Relaxed point defects in SiC (Pbam)

Each is one defect in a periodic cell, named by the atoms that it adds and removes. Nearby atoms may have rearranged, and its site needn't be the most stable one. Unless it was free, the lattice is the bulk crystal's, which may come from another functional.

One C vacancy (95 C and 96 Si atoms, charge -1, atomic moments summing to 0.4 μB), loosely relaxed in r2SCAN:
191
Lattice="10.1605 0 0 5.0803 0 -9.2333 0 21.3432 0" pbc="T T T"
C 8.627 11.612 -9.23
C 13.706 11.615 -9.23
C 6.065 15.118 -9.225
Si 9.237 15.13 -9.225
C 11.146 15.128 -9.226
Si 14.318 15.128 -9.224
Si 6.686 16.902 -9.221
C 8.593 16.9 -9.219
Si 11.766 16.916 -9.223
C 13.673 16.901 -9.222
C 6.061 20.376 -9.214
Si 14.323 20.421 -9.223
C 11.012 20.526 -9.223
Si 9.062 20.57 -9.123
Si 8.604 1.569 -7.739
C 6.674 1.753 -7.714
C 11.705 1.794 -7.713
Si 13.598 1.78 -7.724
Si 6.024 3.535 -7.711
C 9.18 3.492 -7.73
Si 11.077 3.557 -7.708
C 14.266 3.557 -7.71
C 6.635 7.107 -7.707
Si 8.541 7.093 -7.706
C 11.714 7.111 -7.705
Si 13.621 7.104 -7.706
Si 5.989 8.885 -7.702
C 9.177 8.882 -7.7
Si 11.068 8.886 -7.702
C 14.258 8.888 -7.701
C 6.069 12.458 -7.692
Si 9.257 12.457 -7.691
C 11.149 12.461 -7.693
Si 14.338 12.459 -7.691
Si 6.706 14.24 -7.687
C 8.612 14.235 -7.685
Si 11.786 14.246 -7.689
C 13.692 14.238 -7.687
C 6.044 17.771 -7.678
Si 9.228 17.781 -7.677
C 11.133 17.806 -7.693
Si 14.299 17.795 -7.686
Si 6.695 19.542 -7.665
Si 11.729 19.622 -7.706
C 13.642 19.579 -7.698
C 8.567 19.512 -7.625
Si 5.997 0.933 -6.175
Si 11.056 0.938 -6.16
C 4.083 0.952 -6.187
Si 3.468 4.445 -6.176
C 6.643 4.437 -6.175
Si 8.549 4.403 -6.189
C 11.719 4.447 -6.167
C 4.099 6.226 -6.17
Si 6.008 6.213 -6.172
C 9.177 6.205 -6.174
Si 11.084 6.215 -6.168
Si 3.446 9.734 -6.161
C 6.62 9.733 -6.163
Si 8.526 9.73 -6.161
C 11.7 9.733 -6.162
C 3.545 11.616 -6.153
Si 6.721 11.613 -6.154
C 8.627 11.613 -6.152
Si 11.8 11.613 -6.155
C 11.148 15.126 -6.151
Si 11.771 16.916 -6.151
Si 4.154 20.418 -6.153
C 9.164 0.914 -6.094
Si 4.158 15.13 -6.147
C 6.066 15.116 -6.146
Si 9.239 15.122 -6.142
C 3.517 16.905 -6.144
Si 6.692 16.896 -6.141
C 8.601 16.886 -6.133
C 6.058 20.394 -6.14
Si 9.245 20.387 -6.115
C 11.15 20.401 -6.135
Si 3.457 1.794 -4.648
C 6.653 1.786 -4.639
Si 8.539 1.783 -4.603
C 11.731 1.782 -4.624
C 4.102 3.571 -4.638
Si 6.008 3.561 -4.635
C 9.182 3.56 -4.629
Si 11.085 3.555 -4.627
Si 3.459 7.104 -4.63
C 6.634 7.112 -4.634
Si 8.54 7.094 -4.632
C 11.713 7.108 -4.628
C 4.098 8.889 -4.624
Si 5.989 8.887 -4.626
C 9.178 8.882 -4.625
Si 11.069 8.885 -4.624
Si 4.177 12.46 -4.612
C 6.068 12.46 -4.612
Si 9.258 12.456 -4.611
C 11.15 12.461 -4.616
C 3.533 14.241 -4.607
Si 6.707 14.243 -4.606
C 8.613 14.232 -4.604
Si 11.788 14.245 -4.611
Si 4.154 17.792 -4.603
C 6.06 17.782 -4.603
Si 9.234 17.78 -4.596
C 11.141 17.781 -4.605
C 3.512 19.567 -4.606
Si 6.701 19.562 -4.601
C 8.59 19.551 -4.579
Si 11.785 19.562 -4.604
C 4.108 0.948 -3.151
Si 11.106 0.934 -3.064
Si 6 0.952 -3.104
C 9.188 0.955 -3.062
Si 3.475 4.441 -3.093
Si 8.561 4.445 -3.091
C 11.729 4.439 -3.089
C 6.654 4.464 -3.107
C 4.099 6.23 -3.094
Si 6.008 6.226 -3.096
C 9.183 6.227 -3.089
Si 11.09 6.213 -3.087
Si 3.446 9.731 -3.082
C 6.62 9.731 -3.084
Si 8.526 9.729 -3.083
C 11.7 9.731 -3.084
C 3.546 11.613 -3.075
Si 6.721 11.611 -3.076
C 8.627 11.61 -3.075
Si 11.801 11.612 -3.077
Si 4.159 15.135 -3.065
C 6.067 15.128 -3.065
Si 9.239 15.126 -3.065
C 11.148 15.12 -3.07
C 3.521 16.912 -3.058
Si 6.689 16.916 -3.057
C 8.597 16.899 -3.057
Si 11.773 16.903 -3.064
Si 4.165 20.422 -3.062
C 6.07 20.413 -3.075
Si 9.243 20.42 -3.054
C 11.147 20.393 -3.065
C 6.681 1.825 -1.59
C 4.126 3.579 -1.568
Si 6.024 3.586 -1.571
C 9.206 3.565 -1.55
C 6.635 7.112 -1.551
Si 3.635 1.718 -1.522
C 1.651 1.755 -1.517
Si 8.548 1.793 -1.542
Si 0.963 3.536 -1.543
C 1.556 7.106 -1.549
Si 3.462 7.095 -1.548
Si 8.542 7.103 -1.548
Si 0.91 8.884 -1.546
C 4.097 8.884 -1.543
Si 5.988 8.887 -1.546
C 9.179 8.886 -1.544
C 0.989 12.458 -1.537
Si 4.177 12.458 -1.535
C 6.069 12.461 -1.537
Si 9.258 12.457 -1.535
Si 1.626 14.241 -1.532
C 3.532 14.236 -1.531
Si 6.706 14.245 -1.531
C 8.612 14.234 -1.529
C 0.969 17.78 -1.527
Si 4.147 17.819 -1.508
C 6.052 17.811 -1.517
Si 9.221 17.798 -1.522
Si 1.619 19.558 -1.528
C 3.491 19.592 -1.513
Si 6.644 19.623 -1.505
C 8.56 19.58 -1.511
Si 5.828 1.075 -0.083
Si 0.937 0.914 -0.004
C 9.181 0.951 -0.012
C 1.573 4.438 -0.01
Si 3.482 4.414 -0.016
Si 8.56 4.443 -0.013
C 6.652 4.45 -0.014
Si 0.931 6.21 -0.011
C 4.101 6.214 -0.008
Si 6.009 6.218 -0.012
C 9.183 6.226 -0.01
C 1.54 9.73 -0.006
Si 3.446 9.729 -0.004
C 6.62 9.733 -0.006
Si 8.526 9.733 -0.005
Si 1.641 11.61 0.001
Si 6.72 11.613 0.001

One Si vacancy (96 C and 95 Si atoms, charge -4), relaxed in r2SCAN:
191
Lattice="10.1605 0 0 5.0803 0 -9.2333 0 21.3432 0" pbc="T T T"
Si 13.582 1.735 -7.723
Si 8.446 1.765 -7.707
C 11.673 1.826 -7.66
Si 5.981 3.495 -7.702
C 9.142 3.578 -7.7
Si 11.029 3.559 -7.69
C 14.222 3.553 -7.695
C 6.6 7.12 -7.695
Si 8.505 7.091 -7.694
C 11.68 7.115 -7.695
Si 13.587 7.088 -7.696
Si 5.97 8.882 -7.696
C 9.158 8.888 -7.694
Si 11.05 8.881 -7.695
C 14.237 8.886 -7.695
C 6.084 12.46 -7.696
Si 9.271 12.46 -7.696
C 11.165 12.461 -7.697
Si 14.352 12.458 -7.696
Si 6.733 14.247 -7.694
C 8.641 14.233 -7.695
Si 11.815 14.248 -7.697
C 13.722 14.232 -7.696
C 6.112 17.741 -7.665
Si 9.277 17.805 -7.696
C 11.187 17.78 -7.695
Si 14.376 17.813 -7.696
C 8.625 19.55 -7.69
Si 6.721 19.586 -7.73
Si 11.842 19.591 -7.706
C 13.725 19.559 -7.697
C 6.67 1.872 -7.558
C 4.064 0.934 -6.154
C 9.144 0.927 -6.155
Si 5.99 0.968 -6.2
Si 11.036 0.956 -6.165
Si 3.428 4.418 -6.165
Si 8.485 4.421 -6.165
C 11.679 4.46 -6.152
C 4.057 6.229 -6.154
Si 5.967 6.218 -6.151
C 9.139 6.229 -6.153
Si 11.047 6.212 -6.152
Si 3.432 9.727 -6.157
C 6.604 9.741 -6.157
Si 8.512 9.728 -6.156
C 11.686 9.741 -6.16
C 3.555 11.61 -6.157
Si 6.728 11.613 -6.156
C 8.634 11.611 -6.157
Si 11.809 11.611 -6.16
Si 4.194 15.132 -6.155
Si 9.274 15.132 -6.155
C 11.183 15.115 -6.158
C 3.565 16.891 -6.157
C 8.646 16.889 -6.153
Si 11.819 16.914 -6.16
Si 4.208 20.415 -6.167
C 6.102 20.4 -6.153
Si 9.272 20.411 -6.163
C 11.182 20.403 -6.163
C 6.585 4.482 -6.148
C 6.101 15.101 -6.146
Si 6.736 16.898 -6.148
Si 3.413 1.755 -4.618
C 6.603 1.778 -4.594
Si 8.493 1.755 -4.617
C 11.685 1.778 -4.641
Si 5.965 3.549 -4.624
Si 11.046 3.549 -4.61
C 4.054 3.558 -4.614
C 9.134 3.558 -4.621
Si 3.423 7.094 -4.618
C 6.598 7.132 -4.614
Si 8.503 7.094 -4.616
C 11.678 7.132 -4.621
C 4.076 8.891 -4.616
Si 5.969 8.89 -4.615
C 9.157 8.891 -4.617
Si 11.049 8.89 -4.619
Si 4.192 12.455 -4.617
C 6.084 12.454 -4.614
Si 9.272 12.455 -4.618
C 11.164 12.453 -4.622
C 3.56 14.228 -4.617
Si 6.734 14.238 -4.613
C 8.641 14.228 -4.617
Si 11.814 14.238 -4.621
Si 4.199 17.795 -4.619
C 6.106 17.777 -4.611
Si 9.28 17.795 -4.615
C 11.186 17.776 -4.623
C 3.551 19.551 -4.618
Si 6.737 19.589 -4.62
C 8.632 19.552 -4.616
Si 11.818 19.587 -4.613
C 4.063 0.927 -3.08
C 9.145 0.935 -3.079
Si 5.954 0.956 -3.068
Si 3.405 4.421 -3.07
Si 8.509 4.417 -3.07
C 6.599 4.46 -3.082
C 11.666 4.483 -3.086
C 4.059 6.229 -3.081
Si 5.968 6.212 -3.083
C 9.138 6.229 -3.079
Si 11.047 6.218 -3.083
Si 3.431 9.729 -3.077
C 6.605 9.741 -3.075
Si 8.512 9.726 -3.077
C 11.685 9.741 -3.078
C 3.554 11.611 -3.077
Si 6.729 11.611 -3.075
C 8.636 11.609 -3.078
Si 11.808 11.613 -3.078
Si 4.194 15.132 -3.079
C 6.102 15.115 -3.077
Si 9.274 15.132 -3.079
C 11.182 15.101 -3.089
C 3.566 16.889 -3.082
Si 6.739 16.914 -3.074
C 8.645 16.891 -3.078
Si 11.816 16.897 -3.086
Si 4.192 20.411 -3.071
C 6.101 20.403 -3.071
Si 9.289 20.415 -3.067
C 11.184 20.4 -3.081
Si 11.07 0.969 -3.032
C 1.589 1.872 -1.674
C 6.594 1.827 -1.572
C 1.031 17.74 -1.569
Si 8.503 1.737 -1.509
Si 3.365 1.765 -1.528
Si 0.901 3.496 -1.531
C 4.062 3.579 -1.536
Si 5.949 3.56 -1.544
C 9.142 3.554 -1.539
C 1.52 7.121 -1.539
Si 3.425 7.091 -1.54
C 6.6 7.115 -1.539
Si 8.507 7.088 -1.538
Si 0.89 8.882 -1.539
C 4.077 8.888 -1.54
Si 5.97 8.881 -1.539
C 9.157 8.886 -1.539
C 1.003 12.46 -1.539
Si 4.191 12.459 -1.539
C 6.084 12.461 -1.538
Si 9.271 12.458 -1.539
Si 1.652 14.247 -1.541
C 3.56 14.233 -1.539
Si 6.734 14.248 -1.538
C 8.641 14.232 -1.538
Si 4.198 17.804 -1.539
C 6.108 17.78 -1.538
Si 9.296 17.813 -1.538
C 3.546 19.549 -1.544
Si 1.641 19.586 -1.506
Si 6.762 19.591 -1.527
C 8.644 19.56 -1.537
C 8.768 0.832 0.001
Si 6.074 0.939 -0.001
C 4.115 0.958 -0.003
Si 3.415 4.424 -0.001
Si 8.517 4.411 0
C 1.518 4.455 -0.001
C 6.606 4.453 0
Si 0.892 6.196 -0.001
C 4.061 6.232 0
Si 5.968 6.205 -0.001
C 9.143 6.225 0
C 1.525 9.74 0
Si 3.432 9.727 0
C 6.605 9.737 0
Si 8.513 9.725 -0.001
Si 1.648 11.613 -0.001
C 3.555 11.611 -0.001
Si 6.728 11.611 -0.001
C 8.635 11.609 -0.001
C 1.022 15.115 -0.001
Si 4.192 15.138 -0.001
C 6.102 15.12 -0.001
Si 9.276 15.14 -0.001
Si 1.65 16.923 -0.001
C 3.564 16.896 -0.001
Si 6.742 16.92 0
C 8.649 16.9 -0.001
C 1.005 20.238 -0.001
Si 4.165 20.444 -0.001
C 6.074 20.387 0
Si 9.382 20.5 0

One Si vacancy (96 C and 95 Si atoms, charge -3, atomic moments summing to 0.5 μB), loosely relaxed in r2SCAN:
191
Lattice="10.1605 0 0 5.0803 0 -9.2333 0 21.3432 0" pbc="T T T"
Si 9.267 15.135 -9.232
Si 6.724 16.918 -9.232
C 8.638 16.895 -9.232
Si 11.817 16.917 -9.232
C 13.722 16.897 -9.232
C 6.086 20.268 -9.228
Si 9.251 20.428 -9.232
C 11.157 20.386 -9.232
Si 14.46 20.496 -9.232
Si 13.571 1.737 -7.728
Si 8.491 1.768 -7.715
C 11.667 1.823 -7.654
Si 5.968 3.533 -7.718
C 9.146 3.576 -7.7
Si 11.036 3.562 -7.69
C 14.22 3.552 -7.7
C 6.605 7.12 -7.696
Si 8.512 7.098 -7.696
C 11.686 7.114 -7.697
Si 13.593 7.094 -7.697
Si 5.974 8.888 -7.695
C 9.162 8.889 -7.695
Si 11.055 8.885 -7.697
C 14.241 8.886 -7.696
C 6.083 12.458 -7.694
Si 9.27 12.459 -7.695
C 11.163 12.46 -7.696
Si 14.35 12.458 -7.694
Si 6.729 14.246 -7.693
C 8.636 14.233 -7.694
Si 11.811 14.248 -7.695
C 13.718 14.232 -7.694
C 6.108 17.741 -7.664
Si 9.272 17.796 -7.693
C 11.18 17.782 -7.693
Si 14.37 17.808 -7.696
C 8.623 19.549 -7.69
Si 6.715 19.576 -7.739
Si 11.838 19.584 -7.701
C 13.719 19.559 -7.698
C 6.683 1.884 -7.573
C 4.059 0.93 -6.16
Si 5.972 0.937 -6.205
C 9.14 0.928 -6.155
Si 11.036 0.952 -6.153
Si 3.431 4.423 -6.165
Si 8.499 4.429 -6.163
C 6.595 4.47 -6.156
C 11.682 4.458 -6.153
C 4.063 6.224 -6.157
Si 5.971 6.22 -6.156
C 9.145 6.226 -6.155
Si 11.054 6.216 -6.155
Si 3.437 9.73 -6.157
C 6.611 9.738 -6.156
Si 8.517 9.731 -6.156
C 11.691 9.737 -6.159
C 3.554 11.61 -6.156
Si 6.727 11.613 -6.155
C 8.634 11.611 -6.156
Si 11.808 11.612 -6.158
Si 4.189 15.13 -6.153
Si 9.269 15.128 -6.153
C 11.177 15.117 -6.156
C 3.559 16.892 -6.156
C 8.641 16.888 -6.151
Si 11.814 16.912 -6.158
Si 4.197 20.402 -6.166
C 6.097 20.393 -6.158
Si 9.269 20.403 -6.162
C 11.177 20.407 -6.157
C 6.097 15.102 -6.144
Si 6.731 16.894 -6.147
Si 3.417 1.757 -4.621
C 6.605 1.781 -4.624
Si 8.499 1.758 -4.617
C 11.684 1.783 -4.617
C 4.058 3.556 -4.617
Si 5.967 3.554 -4.628
C 9.138 3.557 -4.621
Si 11.049 3.556 -4.611
Si 3.43 7.097 -4.619
C 6.605 7.122 -4.617
Si 8.51 7.097 -4.619
C 11.685 7.124 -4.622
C 4.081 8.888 -4.618
Si 5.974 8.889 -4.617
C 9.161 8.888 -4.617
Si 11.054 8.89 -4.619
Si 4.19 12.455 -4.616
C 6.082 12.453 -4.613
Si 9.27 12.455 -4.617
C 11.163 12.453 -4.62
C 3.557 14.228 -4.616
Si 6.731 14.238 -4.611
C 8.637 14.227 -4.615
Si 11.811 14.238 -4.62
Si 4.191 17.789 -4.617
C 6.098 17.778 -4.61
Si 9.272 17.789 -4.613
C 11.179 17.779 -4.619
C 3.545 19.552 -4.613
Si 6.732 19.58 -4.62
C 8.627 19.553 -4.617
Si 11.812 19.582 -4.609
C 4.059 0.928 -3.081
C 9.139 0.933 -3.077
Si 5.953 0.951 -3.083
Si 3.418 4.43 -3.075
Si 8.511 4.424 -3.073
C 6.601 4.457 -3.088
C 11.675 4.475 -3.085
C 4.065 6.227 -3.082
Si 5.973 6.215 -3.083
C 9.143 6.226 -3.08
Si 11.052 6.221 -3.083
Si 3.436 9.73 -3.079
C 6.611 9.736 -3.076
Si 8.517 9.729 -3.078
C 11.691 9.738 -3.079
C 3.554 11.61 -3.077
Si 6.728 11.611 -3.075
C 8.634 11.609 -3.077
Si 11.808 11.613 -3.079
Si 4.189 15.129 -3.077
C 6.097 15.117 -3.075
Si 9.27 15.13 -3.078
C 11.177 15.103 -3.087
C 3.56 16.889 -3.079
Si 6.734 16.912 -3.072
C 8.64 16.891 -3.074
Si 11.811 16.896 -3.082
Si 4.187 20.404 -3.069
C 6.096 20.407 -3.073
Si 9.279 20.405 -3.064
C 11.18 20.398 -3.071
Si 11.051 0.945 -3.029
C 1.596 1.888 -1.659
C 6.586 1.824 -1.586
C 1.027 17.745 -1.564
Si 8.492 1.739 -1.512
Si 3.403 1.77 -1.52
Si 0.889 3.534 -1.526
C 4.065 3.578 -1.538
Si 5.954 3.562 -1.549
C 9.139 3.554 -1.541
C 1.525 7.12 -1.542
Si 3.431 7.097 -1.541
C 6.606 7.113 -1.541
Si 8.512 7.094 -1.54
Si 0.894 8.888 -1.54
C 4.082 8.889 -1.54
Si 5.975 8.884 -1.539
C 9.161 8.886 -1.539
C 1.002 12.458 -1.54
Si 4.189 12.459 -1.539
C 6.083 12.46 -1.538
Si 9.27 12.458 -1.539
Si 1.649 14.246 -1.539
C 3.556 14.233 -1.537
Si 6.731 14.247 -1.536
C 8.637 14.231 -1.538
Si 4.191 17.797 -1.537
C 6.1 17.783 -1.537
Si 9.291 17.808 -1.534
C 3.544 19.55 -1.54
Si 1.635 19.581 -1.489
Si 6.759 19.584 -1.528
C 8.641 19.559 -1.534
C 8.791 0.846 -0.005
C 4.11 0.946 -0.001
Si 6.087 0.929 -0.003
Si 3.424 4.436 -0.003
C 6.605 4.45 -0.003
Si 8.515 4.42 -0.004
C 1.523 4.468 -0.003
Si 0.893 6.215 -0.002
C 4.067 6.232 -0.001
Si 5.975 6.209 -0.002
C 9.146 6.225 -0.002
C 1.53 9.739 -0.001
Si 3.437 9.731 -0.001
C 6.61 9.737 -0.001
Si 8.517 9.729 -0.001
Si 1.647 11.614 0
C 3.554 11.612 0
Si 6.728 11.613 0
C 8.635 11.61 0
C 1.018 15.113 0.001
C 6.096 15.121 0.001
Si 9.271 15.136 0.001

One interstitial C atom (97 C and 96 Si atoms, charge +2), loosely relaxed in r2SCAN:
193
Lattice="10.1605 0 0 5.0803 0 -9.2333 0 21.3432 0" pbc="T T T"
C 6.602 4.46 -9.219
C 6.972 1.464 -8.07
Si 8.827 1.742 -7.76
C 11.726 1.785 -7.71
Si 13.613 1.791 -7.705
C 9.164 3.562 -7.701
Si 11.089 3.588 -7.699
C 14.166 3.615 -7.696
C 6.604 7.128 -7.694
Si 8.511 7.126 -7.696
C 11.685 7.119 -7.696
Si 13.587 7.131 -7.696
Si 5.967 8.919 -7.699
C 9.16 8.891 -7.699
Si 11.05 8.909 -7.697
C 14.239 8.894 -7.698
C 6.077 12.46 -7.703
Si 9.268 12.452 -7.703
C 11.157 12.458 -7.701
Si 14.347 12.45 -7.702
Si 6.726 14.232 -7.705
C 8.63 14.232 -7.706
Si 11.807 14.23 -7.704
C 13.711 14.231 -7.705
Si 14.351 17.748 -7.708
C 6.095 17.778 -7.704
Si 9.266 17.759 -7.711
C 11.169 17.768 -7.707
Si 6.733 19.542 -7.711
Si 11.812 19.525 -7.707
C 13.697 19.534 -7.709
C 8.623 19.562 -7.718
Si 5.841 3.872 -7.642
C 6.234 2.103 -7.24
C 9.177 0.924 -6.165
Si 11.103 0.916 -6.162
Si 8.529 4.469 -6.153
C 4.066 6.244 -6.151
C 9.149 6.233 -6.16
Si 11.052 6.253 -6.155
Si 3.431 9.743 -6.158
C 6.607 9.742 -6.158
Si 8.513 9.742 -6.16
C 11.688 9.737 -6.158
C 3.551 11.613 -6.163
Si 6.726 11.621 -6.164
C 8.631 11.613 -6.165
Si 11.805 11.616 -6.162
Si 4.182 15.105 -6.166
C 6.089 15.115 -6.167
Si 9.263 15.108 -6.169
C 11.169 15.111 -6.166
C 3.55 16.888 -6.169
Si 6.725 16.88 -6.167
C 8.629 16.892 -6.172
Si 11.802 16.876 -6.169
Si 4.15 20.352 -6.17
C 6.074 20.403 -6.161
Si 9.282 20.379 -6.173
C 11.186 20.391 -6.173
C 4.006 0.91 -6.136
Si 3.406 4.489 -6.129
C 6.616 4.525 -6.106
C 11.676 4.462 -6.147
Si 5.972 6.308 -6.129
Si 5.846 0.858 -5.899
Si 3.415 1.801 -4.599
C 6.639 1.813 -4.56
Si 8.534 1.787 -4.626
C 11.701 1.8 -4.633
C 4.065 3.569 -4.62
Si 5.967 3.604 -4.59
C 9.142 3.566 -4.62
Si 11.047 3.581 -4.613
Si 3.428 7.133 -4.61
C 6.611 7.144 -4.598
Si 8.516 7.128 -4.617
C 11.686 7.12 -4.616
C 4.081 8.896 -4.616
Si 5.969 8.925 -4.612
C 9.162 8.893 -4.621
Si 11.051 8.909 -4.618
Si 4.188 12.45 -4.624
C 6.077 12.459 -4.625
Si 9.268 12.451 -4.627
C 11.157 12.456 -4.625
C 3.55 14.229 -4.628
Si 6.727 14.231 -4.628
C 8.63 14.231 -4.63
Si 11.807 14.227 -4.629
Si 4.186 17.752 -4.628
C 6.09 17.773 -4.628
Si 9.266 17.757 -4.632
C 11.17 17.768 -4.632
C 3.536 19.538 -4.624
Si 6.733 19.533 -4.618
Si 11.809 19.532 -4.632
C 8.62 19.552 -4.638
C 4.089 0.936 -3.096
C 9.168 0.934 -3.096
Si 11.065 0.92 -3.127
Si 3.435 4.469 -3.074
C 6.61 4.466 -3.067
Si 8.517 4.467 -3.081
C 11.689 4.454 -3.072
C 4.068 6.234 -3.078
C 9.148 6.232 -3.08
Si 11.054 6.245 -3.08
Si 5.975 6.253 -3.07
Si 3.431 9.744 -3.079
C 6.608 9.747 -3.076
Si 8.513 9.745 -3.084
C 11.688 9.74 -3.08
C 3.551 11.614 -3.083
Si 6.727 11.623 -3.083
C 8.632 11.616 -3.087
Si 11.806 11.619 -3.085
Si 4.184 15.103 -3.089
C 6.09 15.111 -3.09
Si 9.263 15.105 -3.092
C 11.169 15.106 -3.092
C 3.55 16.884 -3.092
Si 6.725 16.875 -3.091
C 8.63 16.888 -3.094
Si 11.805 16.867 -3.099
Si 4.189 20.387 -3.093
C 6.098 20.401 -3.087
Si 9.269 20.386 -3.097
C 11.178 20.393 -3.099
Si 5.992 0.928 -3.037
C 1.575 1.791 -1.592
Si 3.477 1.786 -1.568
Si 8.538 1.795 -1.566
C 8.631 14.231 -1.55
C 1.013 17.753 -1.564
Si 4.191 17.753 -1.556
C 6.093 17.767 -1.555
Si 9.269 17.752 -1.558
Si 1.662 19.503 -1.585
C 3.548 19.544 -1.557
Si 6.735 19.527 -1.559
C 8.62 19.541 -1.565
C 6.663 1.802 -1.545
Si 0.891 3.58 -1.538
C 4.07 3.568 -1.542
Si 5.979 3.58 -1.538
C 9.156 3.57 -1.54
C 1.529 7.124 -1.546
Si 3.433 7.125 -1.54
C 6.606 7.125 -1.536
Si 8.509 7.131 -1.546
Si 0.888 8.913 -1.544
C 4.081 8.891 -1.541
Si 5.97 8.913 -1.54
C 9.16 8.894 -1.544
C 0.997 12.46 -1.547
Si 4.189 12.452 -1.546
C 6.078 12.461 -1.545
Si 9.268 12.451 -1.548
Si 1.647 14.231 -1.55
C 3.55 14.231 -1.549
Si 6.727 14.232 -1.549
Si 0.872 0.782 -0.24
C 4.194 0.919 -0.082
Si 6.066 0.907 -0.036
C 9.183 0.928 -0.016
Si 3.442 4.462 -0.002
C 6.6 4.464 -0.008
Si 8.491 4.486 -0.03
C 4.063 6.23 0
C 9.146 6.24 -0.005
Si 0.891 6.274 -0.013
Si 5.97 6.252 -0.002
C 1.527 9.741 -0.004
Si 3.432 9.742 -0.004
C 6.607 9.74 -0.001
Si 8.512 9.743 -0.005
Si 1.645 11.62 -0.008
C 3.551 11.613 -0.008
Si 6.725 11.619 -0.006
C 8.631 11.614 -0.009
C 1.009 15.115 -0.011
Si 4.185 15.108 -0.011
C 6.09 15.113 -0.01
Si 9.264 15.106 -0.012
Si 1.646 16.879 -0.014
C 3.55 16.891 -0.015
Si 6.724 16.878 -0.014
C 8.633 16.889 -0.015
C 0.99 20.319 -0.049
Si 4.224 20.377 -0.028
C 6.131 20.379 -0.014
Si 9.238 20.355 -0.016
